Relaxed structures from a DFT study of Cu on Mo's site at the ⟨100⟩ edge dislocation in Mo (Im-3m)

They can include metastable forms and reference structures, such as a clean host or a free molecule. Learned potentials proposed many of the starting structures, and made any amorphous part.

The defect in the dipole's cell (CuMo587), relaxed in PBEsol with the first 380 atoms held:
588
Lattice="33.1361 0 0 0.0801 30.9729 2.2131 0 0 8.8525" pbc="T T T"
Mo 2.434 0.115 2.214
Mo 15.677 0.063 2.215
Mo 5.752 0.269 2.214
Mo 12.323 0.321 2.215
Mo 9.05 0.395 2.215
Mo 23.997 1.814 2.214
Mo 20.755 1.873 2.214
Mo 27.247 1.895 2.215
Mo 30.522 2.029 2.214
Mo 17.471 2.063 2.214
Mo 0.67 2.172 2.214
Mo 3.99 2.324 2.214
Mo 14.122 2.3 2.215
Mo 7.349 2.524 2.214
Mo 10.694 2.629 2.215
Mo 22.416 4.029 2.215
Mo 25.617 4.036 2.215
Mo 19.206 4.133 2.215
Mo 28.83 4.128 2.214
Mo 15.973 4.303 2.215
Mo 32.056 4.253 2.214
Mo 2.166 4.386 2.214
Mo 5.458 4.538 2.214
Mo 12.685 4.525 2.216
Mo 8.857 4.796 2.215
Mo 24.039 6.228 2.215
Mo 20.884 6.273 2.215
Mo 27.196 6.273 2.215
Mo 17.724 6.394 2.215
Mo 30.359 6.372 2.214
Mo 0.39 6.494 2.215
Mo 3.573 6.622 2.215
Mo 11.289 6.626 2.218
Mo 14.548 6.554 2.215
Mo 6.757 6.777 2.215
Mo 19.416 8.543 2.215
Mo 22.511 8.459 2.215
Mo 25.614 8.457 2.215
Mo 28.721 8.528 2.214
Mo 31.82 8.642 2.214
Mo 16.344 8.687 2.215
Mo 1.76 8.773 2.214
Mo 13.34 8.846 2.216
Mo 4.787 8.926 2.214
Mo 7.712 9.121 2.216
Mo 10.466 9.086 2.216
Mo 21.018 10.728 2.215
Mo 24.078 10.677 2.214
Mo 27.144 10.715 2.214
Mo 30.202 10.817 2.214
Mo 17.98 10.856 2.215
Mo 0.104 10.951 2.214
Mo 14.979 11.032 2.215
Mo 3.113 11.105 2.214
Mo 12.019 11.245 2.215
Mo 6.087 11.284 2.215
Mo 9.059 11.44 2.216
Mo 31.664 13.139 2.214
Mo 16.539 13.212 2.215
Mo 1.531 13.295 2.214
Mo 13.554 13.409 2.215
Mo 4.524 13.46 2.214
Mo 7.526 13.598 2.215
Mo 10.556 13.59 2.215
Mo 33.128 15.487 2.214
Mo 2.993 15.645 2.214
Mo 6.005 15.781 2.215
Mo 9.036 15.83 2.215
Mo 12.066 15.757 2.214
Mo 1.456 17.835 2.215
Mo 13.58 17.935 2.214
Mo 4.477 17.969 2.215
Mo 10.555 18.044 2.214
Mo 7.514 18.054 2.215
Mo 2.918 20.157 2.215
Mo 12.102 20.246 2.214
Mo 5.977 20.26 2.215
Mo 9.043 20.297 2.214
Mo 4.4 22.446 2.214
Mo 7.506 22.517 2.214
Mo 10.61 22.515 2.213
Mo 2.761 24.602 2.214
Mo 5.925 24.702 2.214
Mo 9.081 24.747 2.214
Mo 12.236 24.702 2.214
Mo 1.064 26.721 2.214
Mo 4.29 26.847 2.214
Mo 13.915 26.841 2.214
Mo 7.504 26.938 2.214
Mo 10.705 26.945 2.214
Mo 32.45 28.802 2.214
Mo 2.599 28.945 2.214
Mo 15.65 28.911 2.214
Mo 5.874 29.08 2.214
Mo 12.366 29.101 2.214
Mo 9.124 29.161 2.214
Mo 17.444 30.911 2.214
Mo 30.687 30.859 2.214
Mo 0.778 0.038 4.427
Mo 4.091 0.192 4.427
Mo 13.983 0.196 4.428
Mo 7.407 0.346 4.428
Mo 10.68 0.395 4.428
Mo 22.375 1.824 4.427
Mo 25.617 1.842 4.427
Mo 19.115 1.961 4.427
Mo 28.881 1.958 4.428
Mo 32.161 2.1 4.427
Mo 2.322 2.247 4.427
Mo 15.801 2.174 4.428
Mo 5.661 2.414 4.427
Mo 12.339 2.514 4.428
Mo 9 2.595 4.428
Mo 24.013 4.018 4.428
Mo 20.811 4.069 4.428
Mo 27.222 4.077 4.428
Mo 17.583 4.215 4.428
Mo 30.44 4.188 4.428
Mo 0.538 4.319 4.428
Mo 14.342 4.405 4.428
Mo 3.791 4.456 4.427
Mo 7.144 4.661 4.428
Mo 10.455 4.899 4.429
Mo 22.459 6.238 4.428
Mo 25.615 6.241 4.428
Mo 19.301 6.326 4.428
Mo 28.774 6.317 4.427
Mo 31.938 6.432 4.428
Mo 16.128 6.475 4.428
Mo 1.97 6.557 4.427
Mo 12.932 6.615 4.43
Mo 5.148 6.69 4.428
Mo 8.415 6.878 4.427
Mo 24.06 8.447 4.428
Mo 20.96 8.493 4.428
Mo 27.167 8.486 4.428
Mo 17.872 8.609 4.428
Mo 30.271 8.582 4.427
Mo 0.225 8.705 4.427
Mo 3.281 8.844 4.428
Mo 14.824 8.769 4.429
Mo 11.86 8.926 4.429
Mo 6.259 9.002 4.428
Mo 9.098 9.301 4.43
Mo 22.546 10.692 4.428
Mo 25.611 10.685 4.427
Mo 19.496 10.786 4.428
Mo 28.675 10.76 4.427
Mo 16.474 10.94 4.428
Mo 31.725 10.88 4.427
Mo 1.613 11.026 4.427
Mo 13.495 11.123 4.428
Mo 4.602 11.191 4.428
Mo 7.555 11.398 4.428
Mo 10.557 11.389 4.429
Mo 0.031 13.216 4.427
Mo 15.046 13.31 4.428
Mo 3.028 13.378 4.427
Mo 6.022 13.54 4.428
Mo 12.062 13.508 4.428
Mo 9.043 13.622 4.428
Mo 1.492 15.567 4.427
Mo 4.498 15.715 4.428
Mo 13.567 15.676 4.427
Mo 7.518 15.821 4.428
Mo 10.553 15.811 4.428
Mo 2.965 17.906 4.428
Mo 5.994 18.022 4.428
Mo 12.071 18.002 4.427
Mo 9.035 18.062 4.428
Mo 4.446 20.214 4.428
Mo 7.51 20.289 4.427
Mo 10.575 20.283 4.427
Mo 2.85 22.392 4.428
Mo 5.954 22.488 4.427
Mo 9.06 22.527 4.427
Mo 12.161 22.481 4.427
Mo 4.346 24.657 4.427
Mo 7.506 24.734 4.427
Mo 10.661 24.736 4.427
Mo 2.68 26.786 4.427
Mo 5.898 26.898 4.427
Mo 12.31 26.905 4.427
Mo 9.107 26.956 4.427
Mo 0.96 28.874 4.427
Mo 4.24 29.016 4.427
Mo 14.005 29.014 4.428
Mo 7.503 29.132 4.427
Mo 10.745 29.151 4.428
Mo 32.342 30.936 4.427
Mo 2.434 0.115 6.641
Mo 15.677 0.063 6.641
Mo 5.753 0.269 6.64
Mo 12.323 0.321 6.641
Mo 9.05 0.395 6.641
Mo 23.997 1.814 6.641
Mo 20.755 1.873 6.64
Mo 27.247 1.895 6.641
Mo 30.522 2.029 6.641
Mo 17.471 2.063 6.641
Mo 0.67 2.172 6.641
Mo 3.99 2.324 6.64
Mo 14.122 2.3 6.641
Mo 7.349 2.524 6.641
Mo 10.694 2.629 6.641
Mo 22.416 4.029 6.641
Mo 25.617 4.036 6.641
Mo 19.206 4.133 6.641
Mo 28.83 4.128 6.641
Mo 15.973 4.303 6.641
Mo 32.056 4.253 6.641
Mo 2.166 4.386 6.641
Mo 5.458 4.538 6.64
Mo 12.685 4.525 6.642
Mo 8.857 4.797 6.641
Mo 24.039 6.228 6.641
Mo 20.884 6.273 6.641
Mo 27.196 6.273 6.641
Mo 17.724 6.394 6.641
Mo 30.359 6.372 6.64
Mo 0.39 6.494 6.641
Mo 3.573 6.622 6.641
Mo 11.289 6.626 6.643
Mo 14.548 6.554 6.642
Mo 6.757 6.777 6.641
Mo 19.416 8.543 6.641
Mo 22.511 8.459 6.641
Mo 25.614 8.457 6.641
Mo 28.721 8.528 6.641
Mo 31.82 8.642 6.64
Mo 16.344 8.687 6.642
Mo 1.76 8.773 6.64
Mo 13.34 8.846 6.643
Mo 4.787 8.926 6.641
Mo 7.712 9.121 6.642
Mo 10.466 9.086 6.643
Mo 21.018 10.728 6.641
Mo 24.078 10.677 6.641
Mo 27.144 10.715 6.64
Mo 30.202 10.817 6.64
Mo 17.98 10.856 6.641
Mo 0.104 10.951 6.64
Mo 14.979 11.032 6.641
Mo 3.113 11.105 6.64
Mo 12.019 11.245 6.641
Mo 6.087 11.284 6.641
Mo 9.059 11.44 6.642
Mo 31.664 13.139 6.64
Mo 16.539 13.212 6.641
Mo 1.531 13.295 6.64
Mo 13.554 13.409 6.641
Mo 4.524 13.46 6.64
Mo 7.526 13.598 6.641
Mo 10.556 13.59 6.641
Mo 33.128 15.487 6.64
Mo 2.993 15.645 6.641
Mo 6.005 15.781 6.641
Mo 9.036 15.83 6.641
Mo 12.066 15.757 6.641
Mo 1.456 17.835 6.641
Mo 13.58 17.935 6.64
Mo 4.477 17.969 6.641
Mo 10.555 18.044 6.64
Mo 7.514 18.054 6.641
Mo 2.918 20.157 6.641
Mo 12.102 20.246 6.64
Mo 5.977 20.26 6.641
Mo 9.043 20.297 6.64
Mo 4.4 22.446 6.641
Mo 7.506 22.517 6.64
Mo 10.61 22.515 6.64
Mo 2.761 24.602 6.641
Mo 5.925 24.702 6.64
Mo 9.081 24.747 6.64
Mo 12.236 24.702 6.64
Mo 1.064 26.721 6.64
Mo 4.29 26.847 6.64
Mo 13.915 26.841 6.64
Mo 7.504 26.938 6.64
Mo 10.705 26.945 6.64
Mo 32.45 28.802 6.641
Mo 2.599 28.945 6.64
Mo 15.65 28.911 6.64
Mo 5.874 29.08 6.64
Mo 12.366 29.101 6.641
Mo 9.124 29.161 6.64
Mo 17.444 30.911 6.64
Mo 30.687 30.859 6.641
Mo 0.778 0.038 8.854
Mo 4.091 0.192 8.854
Mo 13.983 0.196 8.854
Mo 7.407 0.346 8.854
Mo 10.68 0.395 8.855
Mo 22.375 1.824 8.854
Mo 25.617 1.842 8.854
Mo 19.115 1.961 8.854
Mo 28.881 1.958 8.855
Mo 32.161 2.1 8.854
Mo 2.322 2.247 8.854
Mo 15.801 2.174 8.855
Mo 5.661 2.414 8.854
Mo 12.339 2.514 8.855
Mo 9 2.595 8.855
Mo 24.013 4.018 8.855
Mo 20.811 4.069 8.854
Mo 27.222 4.077 8.854
Mo 17.583 4.215 8.854
Mo 30.44 4.188 8.854
Mo 0.538 4.319 8.854
Mo 14.341 4.405 8.855
Mo 3.791 4.456 8.854
Mo 7.144 4.661 8.855
Mo 10.456 4.897 8.856
Mo 22.459 6.238 8.855
Mo 25.615 6.241 8.855
Mo 19.301 6.326 8.855
Mo 28.774 6.317 8.854
Mo 31.938 6.432 8.855
Mo 16.128 6.475 8.855
Mo 1.97 6.557 8.854
Mo 12.932 6.615 8.857
Mo 5.148 6.69 8.855
Mo 8.415 6.878 8.854
Mo 24.06 8.447 8.855
Mo 20.96 8.493 8.855
Mo 27.167 8.486 8.854
Mo 17.872 8.609 8.855
Mo 30.271 8.582 8.854
Mo 0.225 8.705 8.854
Mo 3.281 8.844 8.854
Mo 14.824 8.769 8.856
Mo 11.86 8.926 8.856
Mo 6.259 9.002 8.855
Mo 9.098 9.301 8.856
Mo 22.546 10.692 8.854
Mo 25.611 10.685 8.854
Mo 19.496 10.786 8.855
Mo 28.675 10.76 8.854
Mo 16.474 10.94 8.855
Mo 31.725 10.88 8.854
Mo 1.613 11.026 8.854
Mo 13.495 11.123 8.855
Mo 4.602 11.192 8.854
Mo 7.555 11.398 8.854
Mo 10.557 11.389 8.855
Mo 0.031 13.216 8.854
Mo 15.046 13.31 8.855
Mo 3.028 13.378 8.854
Mo 6.022 13.54 8.855
Mo 12.062 13.508 8.855
Mo 9.043 13.622 8.855
Mo 1.492 15.567 8.854
Mo 4.498 15.715 8.855
Mo 13.567 15.676 8.854
Mo 7.518 15.821 8.855
Mo 10.553 15.811 8.854
Mo 2.965 17.906 8.854
Mo 5.994 18.022 8.855
Mo 12.071 18.002 8.854
Mo 9.035 18.062 8.854
Mo 4.446 20.214 8.854
Mo 7.51 20.289 8.854
Mo 10.575 20.283 8.854
Mo 2.85 22.392 8.854
Mo 5.954 22.488 8.854
Mo 9.06 22.527 8.854
Mo 12.161 22.481 8.854
Mo 4.346 24.657 8.854
Mo 7.506 24.734 8.854
Mo 10.661 24.736 8.853
Mo 2.68 26.786 8.854
Mo 5.898 26.898 8.854
Mo 12.31 26.905 8.854
Mo 9.107 26.956 8.854
Mo 0.96 28.874 8.854
Mo 4.24 29.016 8.854
Mo 14.005 29.014 8.854
Mo 7.503 29.132 8.854
Mo 10.745 29.151 8.854
Mo 32.342 30.936 8.854
Mo 22.565 12.932 2.214
Mo 25.606 12.921 2.214
Mo 19.54 13.042 2.216
Mo 28.644 13.004 2.215
Mo 24.083 15.143 2.216
Mo 21.055 15.224 2.213
Mo 27.117 15.192 2.212
Mo 30.129 15.331 2.215
Mo 18.056 15.399 2.215
Mo 15.068 15.587 2.214
Mo 22.567 17.39 2.212
Mo 25.592 17.369 2.216
Mo 28.593 17.517 2.212
Mo 19.576 17.581 2.212
Mo 31.587 17.682 2.214
Mo 16.588 17.771 2.214
Mo 24.066 19.543 2.182
Mo 27.028 19.684 2.215
Mo 21.127 19.754 2.21
Mo 29.998 19.874 2.211
Mo 18.162 19.955 2.21
Mo 33.011 20.026 2.215
Mo 15.151 20.122 2.214
Mo 25.38 21.838 2.221
Mo 22.731 21.938 2.192
Mo 28.298 22.048 2.205
Mo 19.844 22.136 2.204
Mo 31.343 22.202 2.211
Mo 1.295 22.333 2.213
Mo 16.803 22.289 2.211
Mo 13.714 22.43 2.212
Mo 26.314 24.184 2.211
Mo 29.524 24.347 2.211
Mo 18.587 24.419 2.214
Mo 21.851 24.359 2.205
Mo 32.72 24.479 2.214
Mo 15.404 24.576 2.214
Mo 24.271 26.18 2.219
Mo 27.64 26.42 2.212
Mo 20.428 26.457 2.21
Mo 30.945 26.583 2.212
Mo 17.149 26.668 2.213
Mo 22.425 28.342 2.211
Mo 25.772 28.449 2.211
Mo 29.124 28.644 2.214
Mo 18.995 28.675 2.213
Mo 24.071 30.579 2.214
Mo 20.797 30.654 2.214
Mo 27.367 30.702 2.214
Mo 24.085 12.911 4.427
Mo 21.049 12.976 4.428
Mo 27.127 12.953 4.427
Mo 18.036 13.122 4.428
Mo 30.157 13.067 4.427
Mo 22.567 15.166 4.427
Mo 25.602 15.151 4.427
Mo 19.555 15.307 4.427
Mo 28.623 15.259 4.427
Mo 31.628 15.409 4.427
Mo 16.562 15.493 4.427
Mo 24.079 17.364 4.427
Mo 27.098 17.431 4.427
Mo 21.064 17.476 4.427
Mo 30.09 17.601 4.428
Mo 18.085 17.678 4.427
Mo 33.087 17.76 4.428
Mo 15.09 17.86 4.427
Mo 22.572 19.587 4.426
Mo 25.564 19.569 4.428
Mo 28.511 19.786 4.428
Mo 19.652 19.872 4.426
Mo 16.663 20.039 4.427
Mo 31.502 19.951 4.428
Mo 1.393 20.095 4.428
Mo 13.631 20.19 4.427
Mo 24.028 21.644 4.426
Mo 26.862 21.969 4.427
Mo 21.287 22.073 4.425
Mo 29.828 22.13 4.428
Mo 18.317 22.208 4.426
Mo 32.886 22.271 4.428
Mo 15.261 22.365 4.426
Mo 24.678 24.096 4.428
Mo 27.949 24.278 4.427
Mo 20.191 24.369 4.425
Mo 31.135 24.416 4.428
Mo 1.177 24.542 4.427
Mo 17 24.497 4.427
Mo 13.823 24.646 4.427
Mo 22.668 26.071 4.426
Mo 25.962 26.312 4.427
Mo 29.316 26.512 4.428
Mo 18.777 26.572 4.427
Mo 32.576 26.653 4.427
Mo 15.539 26.757 4.427
Mo 24.119 28.385 4.427
Mo 20.777 28.462 4.426
Mo 27.457 28.554 4.428
Mo 30.794 28.723 4.428
Mo 17.318 28.799 4.427
Mo 22.439 30.577 4.427
Mo 25.715 30.628 4.427
Mo 19.137 30.778 4.427
Mo 29.029 30.779 4.428
Mo 22.565 12.932 6.641
Mo 25.606 12.921 6.641
Mo 19.54 13.042 6.64
Mo 28.644 13.004 6.639
Mo 24.083 15.143 6.638
Mo 21.055 15.224 6.641
Mo 27.117 15.191 6.642
Mo 30.129 15.331 6.64
Mo 18.056 15.399 6.64
Mo 15.068 15.587 6.64
Mo 22.567 17.39 6.641
Mo 25.592 17.369 6.638
Mo 28.593 17.517 6.643
Mo 19.576 17.581 6.641
Mo 31.587 17.682 6.641
Mo 16.589 17.771 6.641
Mo 27.028 19.684 6.64
Mo 21.127 19.754 6.643
Mo 29.998 19.874 6.645
Mo 18.162 19.955 6.643
Mo 33.011 20.026 6.641
Mo 15.152 20.122 6.639
Mo 25.379 21.84 6.633
Mo 28.297 22.048 6.65
Mo 19.844 22.137 6.647
Mo 31.343 22.202 6.644
Mo 1.295 22.333 6.642
Mo 16.803 22.289 6.642
Mo 13.714 22.43 6.642
Mo 26.314 24.184 6.643
Mo 29.524 24.347 6.644
Mo 18.587 24.419 6.638
Mo 21.851 24.359 6.644
Mo 32.72 24.479 6.64
Mo 15.404 24.576 6.639
Mo 24.271 26.18 6.636
Mo 27.64 26.42 6.644
Mo 20.428 26.456 6.642
Mo 30.945 26.583 6.643
Mo 17.149 26.668 6.641
Mo 22.424 28.342 6.643
Mo 25.772 28.449 6.644
Mo 29.125 28.644 6.641
Mo 18.995 28.675 6.641
Mo 24.071 30.579 6.641
Mo 20.796 30.654 6.64
Mo 27.367 30.702 6.641
Mo 24.067 19.543 6.671
Mo 22.73 21.936 6.658
Mo 24.085 12.914 8.853
Mo 21.048 12.975 8.854
Mo 27.128 12.951 8.853
Mo 18.037 13.124 8.854
Mo 30.156 13.069 8.853
Mo 22.566 15.165 8.853
Mo 25.603 15.152 8.853
Mo 19.553 15.303 8.854
Mo 28.626 15.254 8.853
Mo 31.631 15.408 8.854
Mo 16.561 15.493 8.854
Mo 24.077 17.339 8.853
Mo 27.1 17.422 8.853
Mo 21.062 17.47 8.853
Mo 30.089 17.599 8.854
Mo 18.084 17.676 8.853
Mo 33.086 17.762 8.854
Mo 15.091 17.862 8.853
Mo 25.563 19.549 8.853
Mo 22.568 19.597 8.853
Mo 28.509 19.786 8.853
Mo 19.654 19.874 8.853
Mo 16.666 20.043 8.853
Mo 31.499 19.954 8.854
Mo 1.392 20.095 8.854
Mo 13.632 20.189 8.853
Cu 24.081 21.615 8.852
Mo 26.741 21.964 8.853
Mo 21.417 22.089 8.852
Mo 29.792 22.131 8.854
Mo 18.358 22.214 8.852
Mo 32.88 22.27 8.854
Mo 15.268 22.364 8.853
Mo 24.545 24.078 8.855
Mo 27.935 24.267 8.853
Mo 20.199 24.359 8.852
Mo 31.132 24.413 8.854
Mo 1.176 24.541 8.853
Mo 17 24.495 8.853
Mo 13.823 24.646 8.853
Mo 22.678 26.036 8.852
Mo 25.935 26.28 8.854
Mo 29.304 26.507 8.854
Mo 18.778 26.566 8.853
Mo 32.574 26.651 8.853
Mo 15.54 26.756 8.853
Mo 24.119 28.382 8.853
Mo 20.777 28.465 8.853
Mo 27.449 28.546 8.854
Mo 30.794 28.723 8.854
Mo 17.317 28.8 8.853
Mo 22.441 30.578 8.853
Mo 25.715 30.628 8.854
Mo 19.138 30.779 8.853
Mo 29.026 30.777 8.854
